Relaxed structures: P-3m1 PdTe2(0001) on P-3m1 CaMg2N2(0001)

3 cells of PdTe2(0001) on 4 of CaMg2N2(0001), with [01-10] along [11-20]; the film is strained by +0.3% and +0.3% in the plane and −0.2% along its normal. The learned potential PET-MAD placed the film on the substrate, for up to three pairs of terminations. DFT then relaxed up to 6 Å on each side of the interface, with the rest of the substrate held and the rest of the film rigid, and the same atoms of each slab alone.

The interface (12 Ca, 24 Mg, 24 N, 9 Pd and 18 Te atoms), relaxed in r2SCAN+rVV10:
87
Lattice="7.0463 0 0 -3.5231 6.1023 0 0 0 46.08" pbc="T T F"
Mg 1.762 1.019 6.926
Mg 5.285 1.019 6.926
Mg 0 4.07 6.926
Mg 3.523 4.07 6.926
N 0.001 2.035 7.517
N 3.524 2.035 7.517
N -1.761 5.086 7.517
N 1.762 5.086 7.517
Ca 0.007 0.004 9.119
Ca 3.53 0.004 9.119
Ca -1.755 3.055 9.119
Ca 1.768 3.055 9.119
N 1.763 1.017 10.745
N 5.286 1.017 10.745
N 0.001 4.068 10.745
N 3.524 4.068 10.745
Mg 0.001 2.034 11.29
Mg 3.524 2.034 11.29
Mg -1.761 5.085 11.29
Mg 1.762 5.085 11.29
Mg 1.762 1.017 12.979
Mg 5.285 1.017 12.979
Mg 0 4.068 12.979
Mg 3.523 4.068 12.979
N 0 2.034 13.538
N 3.523 2.034 13.538
N -1.762 5.085 13.538
N 1.762 5.085 13.538
Ca 0 0 15.154
Ca 3.523 0 15.154
Ca -1.762 3.051 15.154
Ca 1.762 3.051 15.154
N 1.762 1.017 16.771
N 5.285 1.017 16.771
N 0 4.068 16.771
N 3.523 4.068 16.771
Mg 0 2.034 17.329
Mg 3.523 2.034 17.329
Mg -1.762 5.085 17.329
Mg 1.762 5.085 17.329
Mg 1.762 1.017 19.035
Mg 5.283 1.017 19.035
Mg 0 4.07 19.035
Mg 3.523 4.068 19.037
N 0 2.034 19.57
N 3.523 2.033 19.572
N -1.761 5.085 19.572
N 1.761 5.085 19.572
Ca 3.524 0 21.23
Ca -1.761 3.052 21.219
Ca 1.763 3.051 21.219
Ca 3.523 6.101 21.218
N 1.753 1.009 22.744
N 5.282 1.029 22.741
N 0.012 4.064 22.745
N 3.524 4.069 22.716
Mg 0 2.032 23.447
Mg 3.522 2.047 23.434
Mg -1.77 5.076 23.437
Mg 1.777 5.082 23.435
Te 2.433 2.052 26.195
Te -1.219 4.096 26.193
Te 2.376 6.018 26.198
Pd 0.022 2.023 27.508
Pd 3.544 4.051 27.632
Pd 0.024 6.087 27.563
Te 1.203 0.01 28.927
Te 4.738 2.009 28.93
Te 1.176 4.048 28.935
Te 2.353 1.989 31.337
Te -1.17 4.024 31.337
Te 2.353 6.058 31.337
Pd 0.004 1.991 32.697
Pd 3.527 4.025 32.697
Pd 0.004 6.059 32.697
Te 4.704 1.992 34.058
Te 1.181 4.026 34.058
Te -2.343 6.06 34.058
Te 2.35 1.984 36.509
Te -1.173 4.018 36.509
Te 2.35 6.052 36.509
Pd 0.002 1.985 37.847
Pd 3.525 4.019 37.847
Pd 0.002 6.053 37.847
Te 4.699 1.985 39.208
Te 1.176 4.019 39.208
Te -2.347 6.053 39.208

The strained slab of P-3m1 PdTe2(0001) alone (9 Pd and 18 Te atoms), relaxed in r2SCAN+rVV10:
27
Lattice="7.0463 0 0 -3.5231 6.1023 0 0 0 26.88" pbc="T T F"
Te 2.381 2.023 6.931
Te -1.142 4.058 6.931
Te 2.381 6.092 6.931
Pd 0.031 2.023 8.291
Pd 3.555 4.058 8.291
Pd 0.031 6.092 8.291
Te 4.728 2.023 9.627
Te 1.205 4.057 9.627
Te -2.318 6.091 9.627
Te 2.378 2.021 12.078
Te -1.145 4.056 12.078
Te 2.378 6.09 12.078
Pd 0.029 2.023 13.439
Pd 3.552 4.057 13.439
Pd 0.029 6.091 13.439
Te 4.729 2.024 14.799
Te 1.206 4.058 14.799
Te -2.317 6.092 14.799
Te 2.375 2.016 17.25
Te -1.148 4.05 17.25
Te 2.375 6.084 17.25
Pd 0.027 2.017 18.588
Pd 3.55 4.051 18.588
Pd 0.027 6.085 18.588
Te 4.724 2.017 19.949
Te 1.201 4.051 19.949
Te -2.322 6.085 19.949
